Relaxed crystal structures

InGaO3 (Pna21), relaxed in HSE06:
{"group": "Pna2_1", "cell": {"a": 5.385, "b": 9.028, "c": 9.824}, "sites": [["In", "4a", 0.1567, 0.0275, 0], ["Ga", "4a", 0.157, 0.3419, 0.1989], ["Ga", "4a", 0.1704, 0.6669, -0.0074], ["In", "4a", 0.1676, 0.3517, 0.7766], ["O", "4a", -0.0196, 0.1767, 0.1424], ["O", "4a", 0.0059, 0.4947, 0.6249], ["O", "4a", 0.0366, 0.8161, 0.1107], ["O", "4a", 0.1754, 0.0157, 0.3995], ["O", "4a", 0.1779, 0.6694, 0.3665], ["O", "4a", 0.1482, 0.3342, 0.39]]}

MgZn4O5 (Pna21), relaxed in HSE06:
{"group": "Pna2_1", "cell": {"a": 5.633, "b": 16.262, "c": 5.201}, "sites": [["Zn", "4a", 0.1657, 0, 0], ["Zn", "4a", 0.166, 0.2, -0.0022], ["Mg", "4a", 0.166, 0.4, 0], ["Zn", "4a", 0.1681, 0.6, 0.0004], ["Zn", "4a", 0.1676, 0.8, 0.0006], ["O", "4a", 0.1678, -0.0007, 0.3824], ["O", "4a", 0.1658, 0.2, 0.381], ["O", "4a", 0.166, 0.4001, 0.3798], ["O", "4a", 0.1655, 0.6, 0.3825], ["O", "4a", 0.1683, 0.8006, 0.3824]]}

Mg2Zn3O5 (Pna21), relaxed in HSE06:
{"group": "Pna2_1", "cell": {"a": 5.642, "b": 16.268, "c": 5.179}, "sites": [["Zn", "4a", 0.1664, 0, 0], ["Zn", "4a", 0.1666, 0.2002, 0.0019], ["Mg", "4a", 0.1661, 0.4004, 0.002], ["Zn", "4a", 0.1667, 0.6004, -0.0002], ["Mg", "4a", 0.164, 0.8001, 0.0015], ["O", "4a", 0.1678, -0.0003, 0.3847], ["O", "4a", 0.1672, 0.201, 0.3863], ["O", "4a", 0.1682, 0.3993, 0.3833], ["O", "4a", 0.1651, 0.6001, 0.3848], ["O", "4a", 0.1676, 0.8009, 0.3834]]}

LiZn3GaO5 (Pna21), relaxed in HSE06:
{"group": "Pna2_1", "cell": {"a": 5.554, "b": 16.069, "c": 5.15}, "sites": [["Zn", "4a", 0.1684, 0.0002, 0], ["Zn", "4a", 0.1667, 0.1976, 0.0097], ["Ga", "4a", 0.1622, 0.4012, 0.0048], ["Li", "4a", 0.1687, 0.6005, -0.0015], ["Zn", "4a", 0.1705, 0.7986, -0.0052], ["O", "4a", 0.1706, -0.0073, 0.3848], ["O", "4a", 0.1632, 0.1986, 0.3865], ["O", "4a", 0.1683, 0.4011, 0.3635], ["O", "4a", 0.151, 0.6005, 0.386], ["O", "4a", 0.1796, 0.8045, 0.3886]]}

CdZn4O5 (Pna21), relaxed in HSE06:
{"group": "Pna2_1", "cell": {"a": 5.717, "b": 16.688, "c": 5.319}, "sites": [["Zn", "4a", 0.1655, -0.0051, -0.001], ["Cd", "4a", 0.171, 0.1956, -0.0019], ["Zn", "4a", 0.1667, 0.4079, 0], ["Zn", "4a", 0.1633, 0.5983, -0.0009], ["Zn", "4a", 0.1739, 0.8017, 0.0019], ["O", "4a", 0.1614, 0.0033, 0.3732], ["O", "4a", 0.1666, 0.1992, 0.4145], ["O", "4a", 0.1645, 0.3987, 0.3733], ["O", "4a", 0.1557, 0.5872, 0.3703], ["O", "4a", 0.1903, 0.8096, 0.3716]]}

MgCdZn3O5 (Pna21), relaxed in HSE06:
{"group": "Pna2_1", "cell": {"a": 5.72, "b": 16.682, "c": 5.308}, "sites": [["Zn", "4a", 0.167, -0.0049, -0.001], ["Cd", "4a", 0.1729, 0.1957, 0.0012], ["Zn", "4a", 0.168, 0.408, 0.0023], ["Zn", "4a", 0.163, 0.5986, -0.0015], ["Mg", "4a", 0.1709, 0.802, 0.0045], ["O", "4a", 0.1609, 0.0035, 0.3745], ["O", "4a", 0.1673, 0.2003, 0.4177], ["O", "4a", 0.1658, 0.3981, 0.3759], ["O", "4a", 0.1543, 0.5875, 0.3713], ["O", "4a", 0.188, 0.8097, 0.3724]]}

MgCdZn3O5 (P21/c), relaxed in HSE06:
{"group": "P2_1/n", "cell": {"a": 5.644, "b": 5.645, "c": 16.609, "beta": 90.1}, "sites": [["Zn", "4e", 0.3203, 0.679, -0.0014], ["Zn", "4e", 0.3226, 0.682, 0.198], ["Cd", "4e", 0.3144, 0.6856, 0.4004], ["Mg", "4e", 0.3161, 0.6829, 0.6042], ["Zn", "4e", 0.3187, 0.6776, 0.798], ["O", "4e", 0.3258, 0.3244, -0.0099], ["O", "4e", 0.3254, 0.3284, 0.209], ["O", "4e", 0.332, 0.288, 0.4018], ["O", "4e", 0.2871, 0.3303, 0.6017], ["O", "4e", 0.3203, 0.3187, 0.7985]]}
